Relaxed crystal structures

ZrMnGeH (P4/nmm), relaxed in r2SCAN:
{"group": "P4/nmm", "origin": 2, "cell": {"a": 3.745, "c": 7.276}, "sites": [["Zr", "2c", 0.25, 0.25, 0.3543], ["Mn", "2a", 0.75, 0.25, 0], ["Ge", "2c", 0.25, 0.25, 0.7821], ["H", "2b", 0.75, 0.25, 0.5]]}

Mn2Rh4AlGe (P4/nmm), relaxed in r2SCAN:
{"group": "P4/nmm", "origin": 2, "cell": {"a": 4.258, "c": 12.029}, "sites": [["Rh", "2a", 0.75, 0.25, 0], ["Rh", "4f", 0.75, 0.25, 0.249], ["Rh", "2b", 0.75, 0.25, 0.5], ["Mn", "2c", 0.25, 0.25, 0.1261], ["Al", "2c", 0.25, 0.25, 0.3768], ["Mn", "2c", 0.25, 0.25, 0.6232], ["Ge", "2c", 0.25, 0.25, 0.8724]]}

Mn2RuRh3Ge2 (P4/nmm), relaxed in r2SCAN:
{"group": "P4/nmm", "origin": 2, "cell": {"a": 4.262, "c": 12.006}, "sites": [["Ru", "2a", 0.75, 0.25, 0], ["Rh", "4f", 0.75, 0.25, 0.2508], ["Rh", "2b", 0.75, 0.25, 0.5], ["Mn", "2c", 0.25, 0.25, 0.1244], ["Ge", "2c", 0.25, 0.25, 0.3731], ["Mn", "2c", 0.25, 0.25, 0.6259], ["Ge", "2c", 0.25, 0.25, 0.8816]]}

Mn2Rh4PbGe (P4/nmm), relaxed in r2SCAN:
{"group": "P4/nmm", "origin": 2, "cell": {"a": 4.233, "c": 13.271}, "sites": [["Rh", "2a", 0.75, 0.25, 0], ["Rh", "4f", 0.75, 0.25, 0.2271], ["Rh", "2b", 0.75, 0.25, 0.5], ["Mn", "2c", 0.25, 0.25, 0.1152], ["Pb", "2c", 0.25, 0.25, 0.3656], ["Mn", "2c", 0.25, 0.25, 0.6321], ["Ge", "2c", 0.25, 0.25, 0.8819]]}

Mn2Rh4GaGe (P4/nmm), relaxed in r2SCAN:
{"group": "P4/nmm", "origin": 2, "cell": {"a": 4.262, "c": 12.04}, "sites": [["Rh", "2a", 0.75, 0.25, 0], ["Rh", "4f", 0.75, 0.25, 0.2481], ["Rh", "2b", 0.75, 0.25, 0.5], ["Mn", "2c", 0.25, 0.25, 0.126], ["Ga", "2c", 0.25, 0.25, 0.3763], ["Mn", "2c", 0.25, 0.25, 0.6234], ["Ge", "2c", 0.25, 0.25, 0.8728]]}

Mn2Rh4SnGe (P4/nmm), relaxed in r2SCAN:
{"group": "P4/nmm", "origin": 2, "cell": {"a": 4.326, "c": 12.413}, "sites": [["Rh", "2a", 0.75, 0.25, 0], ["Rh", "4f", 0.75, 0.25, 0.2384], ["Rh", "2b", 0.75, 0.25, 0.5], ["Mn", "2c", 0.25, 0.25, 0.1192], ["Sn", "2c", 0.25, 0.25, 0.3706], ["Mn", "2c", 0.25, 0.25, 0.6302], ["Ge", "2c", 0.25, 0.25, 0.8786]]}

TiMn2Rh4Ge (P4/nmm), relaxed in r2SCAN:
{"group": "P4/nmm", "origin": 2, "cell": {"a": 4.304, "c": 12.129}, "sites": [["Rh", "2a", 0.75, 0.25, 0], ["Rh", "4f", 0.75, 0.25, 0.2464], ["Rh", "2b", 0.75, 0.25, 0.5], ["Mn", "2c", 0.25, 0.25, 0.122], ["Ti", "2c", 0.25, 0.25, 0.3742], ["Mn", "2c", 0.25, 0.25, 0.6276], ["Ge", "2c", 0.25, 0.25, 0.8762]]}

MnGaGe (P4/nmm), relaxed in PBE:
{"group": "P4/nmm", "origin": 2, "cell": {"a": 3.94, "c": 5.896}, "sites": [["Mn", "2a", 0.75, 0.25, 0], ["Ga", "2c", 0.25, 0.25, 0.2958], ["Ge", "2c", 0.25, 0.25, 0.7205]]}
